Relaxed point defects in FAgSrS (P4/nmm)

Each is one defect in a periodic cell, named by the atoms that it adds and removes. Nearby atoms may have rearranged, and its site needn't be the most stable one. Unless it was free, the lattice is the bulk crystal's, which may come from another functional.

One Ag vacancy (Ag15F16S16Sr16, charge -1), loosely relaxed in r2SCAN+rVV10:
63
Lattice="-8.0942 -8.0942 0 8.0942 -8.0942 0 0 -8.0942 9.0345" pbc="T T T"
F -1.005 -15.175 0.001
F -7.081 -9.096 0.001
F 3.033 -7.085 0.012
F 1.007 -5.056 0.01
Sr 1.01 -15.172 1.39
Sr -3.039 -11.131 1.428
Sr 0.997 -11.132 1.426
Sr 5.076 -11.113 1.42
Sr -3.039 -7.09 1.423
Sr 0.999 -7.089 1.418
Sr 5.069 -7.072 1.419
Sr 1.014 -3.022 1.419
S -1.018 -13.145 2.742
S 3.059 -13.12 2.66
S -5.054 -9.108 2.745
S -1.003 -17.186 2.791
S -5.072 -13.159 2.76
S -1.023 -9.11 2.777
S 3.04 -9.113 2.768
S -1.028 -5.049 2.775
Ag -1.008 -19.213 4.52
Ag 1.152 -17.042 4.477
Ag -5.055 -15.182 4.521
Ag -0.866 -15.014 4.491
Ag 2.018 -14.155 4.51
Ag 4.913 -13.306 4.535
Ag -3.028 -13.141 4.514
Ag -0.888 -11.262 4.519
Ag 2.895 -11.275 4.548
Ag -5.055 -11.099 4.532
Ag 1.004 -9.131 4.495
Ag 5.06 -9.108 4.506
Ag -3.161 -8.969 4.509
Ag -1.023 -7.088 4.512
Ag 1.007 -5.05 4.506
S 5.051 -11.138 6.234
S 1.007 -19.212 6.258
S -3.018 -15.179 6.253
S 5.066 -15.18 6.284
S -3.023 -11.119 6.252
S 1.005 -11.123 6.281
S 1.023 -7.07 6.266
S 0.986 -15.202 6.367
Sr -1.022 -21.252 7.609
Sr -5.063 -17.209 7.608
Sr -1.028 -17.211 7.61
Sr 3.048 -17.192 7.601
Sr 3.037 -13.152 7.637
Sr -5.048 -13.142 7.607
Sr -1.007 -13.14 7.606
Sr -1.006 -9.099 7.598
F 1.014 -21.239 9.016
F -1.018 -19.224 9.028
F 3.036 -19.213 9.032
F -3.039 -17.203 9.029
F 1.011 -17.207 9.031
F 5.065 -17.194 9.033
F -5.055 -15.174 9.017
F -1.021 -15.175 9.031
F 5.052 -13.15 9.026
F -3.027 -13.148 9.03
F -1.01 -11.121 9.032
F 3.034 -11.134 9.027
